Relaxed structures: Pm-3m Ti3AlC(111) on Fm-3m Au(111)

1 cell of Ti3AlC(111) on 4 of Au(111), with [1-10] along [10-1]; the film is strained by −1.2% and −1.2% in the plane and +1.2% along its normal. The learned potential PET-MAD placed the film on the substrate, for up to three pairs of terminations. DFT then relaxed up to 6 Å on each side of the interface, with the rest of the substrate held and the rest of the film rigid, and the same atoms of each slab alone.

The interface (5 Al, 20 Au, 5 C and 15 Ti atoms), relaxed in r2SCAN+rVV10:
45
Lattice="5.8147 0 0 -2.9074 5.0357 0 0 0 35.84" pbc="T T F"
Au 0.001 1.676 6.686
Au 2.909 1.676 6.686
Au -1.452 4.194 6.686
Au 1.455 4.194 6.686
Au 1.454 2.514 9.114
Au 4.361 2.514 9.114
Au 0 5.032 9.114
Au 2.908 5.032 9.114
Au 1.454 0.839 11.485
Au 4.361 0.839 11.485
Au 0 3.357 11.485
Au 2.907 3.357 11.485
Au 0.018 1.668 13.845
Au 2.918 1.669 13.846
Au -1.44 4.192 13.846
Au 1.469 4.188 13.855
Au -1.435 2.506 16.254
Au 1.473 2.509 16.278
Au -2.891 5.021 16.278
Au 0.028 5.018 16.27
Al 1.464 0.832 18.403
Ti 4.371 0.785 18.472
Ti 0.051 3.373 18.472
Ti 2.878 3.372 18.47
C -1.443 2.51 19.595
Ti 0.008 1.672 20.814
Ti 2.921 1.671 20.814
Ti -1.442 4.185 20.814
Al 1.465 4.188 20.816
C 1.465 0.831 22.026
Al -1.441 2.509 23.236
Ti 1.467 2.509 23.236
Ti -2.894 5.026 23.238
Ti 0.011 5.028 23.234
C 1.464 4.188 24.437
Al 1.466 0.833 25.637
Ti 4.376 0.833 25.649
Ti 0.011 3.347 25.649
Ti 2.922 3.348 25.646
C -1.442 2.509 26.891
Al 1.469 4.189 27.964
Ti 0.036 1.658 28.132
Ti 2.894 1.657 28.132
Ti -1.441 4.216 28.131
C 1.466 0.83 29.15

The strained slab of Pm-3m Ti3AlC(111) alone (5 Al, 5 C and 15 Ti atoms), relaxed in r2SCAN+rVV10:
25
Lattice="5.8147 0 0 -2.9074 5.0357 0 0 0 24" pbc="T T F"
Al 1.453 0.833 6.544
Ti 4.36 0.825 6.703
Ti 0.006 3.355 6.703
Ti 2.895 3.357 6.712
C 4.362 2.511 7.853
Al 1.454 4.189 9.048
Ti 0.005 1.669 9.065
Ti 2.904 1.67 9.068
Ti -1.454 4.192 9.068
C 1.454 0.831 10.284
Ti 1.456 2.509 11.493
Al 4.363 2.509 11.493
Ti 0 5.029 11.491
Ti 2.91 5.026 11.495
C 1.454 4.189 12.694
Al 1.455 0.834 13.895
Ti 4.365 0.833 13.906
Ti 0.001 3.348 13.906
Ti 2.912 3.348 13.903
C 4.362 2.509 15.149
Al 1.458 4.189 16.221
Ti 0.025 1.658 16.389
Ti 2.884 1.657 16.389
Ti -1.451 4.217 16.388
C 1.455 0.831 17.407

The interface (5 Al, 20 Au, 5 C and 15 Ti atoms), relaxed in r2SCAN+rVV10:
45
Lattice="5.8147 0 0 -2.9074 5.0357 0 0 0 35.84" pbc="T T F"
Au 0.001 1.676 7.096
Au 2.909 1.676 7.096
Au -1.452 4.194 7.096
Au 1.455 4.194 7.096
Au 1.454 2.514 9.524
Au 4.361 2.514 9.524
Au 0 5.032 9.524
Au 2.908 5.032 9.524
Au 1.454 0.839 11.895
Au 4.361 0.839 11.895
Au 0 3.357 11.895
Au 2.907 3.357 11.895
Au 0.011 1.675 14.265
Au 2.917 1.666 14.254
Au -1.436 4.199 14.253
Au 1.456 4.198 14.264
Au 4.313 2.551 16.619
Au 1.563 2.556 16.658
Au 2.935 4.931 16.659
Au 0.022 5.029 16.73
C 0.018 1.675 17.909
Ti 1.486 0.827 19.003
Ti 4.347 0.826 18.984
Ti 0.01 3.385 18.984
Al 2.919 3.357 19.049
C 0.018 5.032 20.203
Al 0.016 1.677 21.436
Ti 2.928 1.671 21.432
Ti -1.431 4.194 21.433
Ti 1.468 4.196 21.43
C 2.923 3.355 22.639
Ti -1.438 2.517 23.851
Ti 1.471 2.514 23.855
Ti -2.89 5.033 23.853
Al 0.017 5.033 23.853
C 0.015 1.677 25.051
Ti 1.468 0.84 26.25
Ti 4.378 0.84 26.251
Ti 0.018 3.353 26.251
Al 2.926 3.359 26.276
C 0.015 5.035 27.473
Ti 2.924 1.707 28.611
Ti -1.46 4.184 28.615
Ti 1.499 4.184 28.608
Al 0.02 1.679 28.757

The strained slab of Pm-3m Ti3AlC(111) alone (5 Al, 5 C and 15 Ti atoms), relaxed in r2SCAN+rVV10:
25
Lattice="5.8147 0 0 -2.9074 5.0357 0 0 0 24" pbc="T T F"
C 0.008 1.681 6.614
Ti 1.452 0.847 7.597
Ti 4.377 0.847 7.597
Ti 0.007 3.349 7.598
Al 2.915 3.36 7.742
C 2.916 0.002 8.826
Al 0.008 1.681 10.073
Ti 2.915 1.665 10.092
Ti -1.432 4.208 10.092
Ti 1.447 4.207 10.093
C 2.915 3.36 11.284
Ti 0.009 0.002 12.508
Al 2.916 0.002 12.508
Ti -1.446 2.522 12.506
Ti 1.463 2.519 12.51
C 0.006 1.681 13.706
Ti 1.46 0.845 14.905
Ti 4.37 0.845 14.906
Ti 0.01 3.358 14.906
Al 2.918 3.364 14.931
C 2.914 0.004 16.128
Ti 2.916 1.712 17.267
Ti -1.468 4.189 17.27
Ti 1.491 4.189 17.263
Al 0.012 1.684 17.412
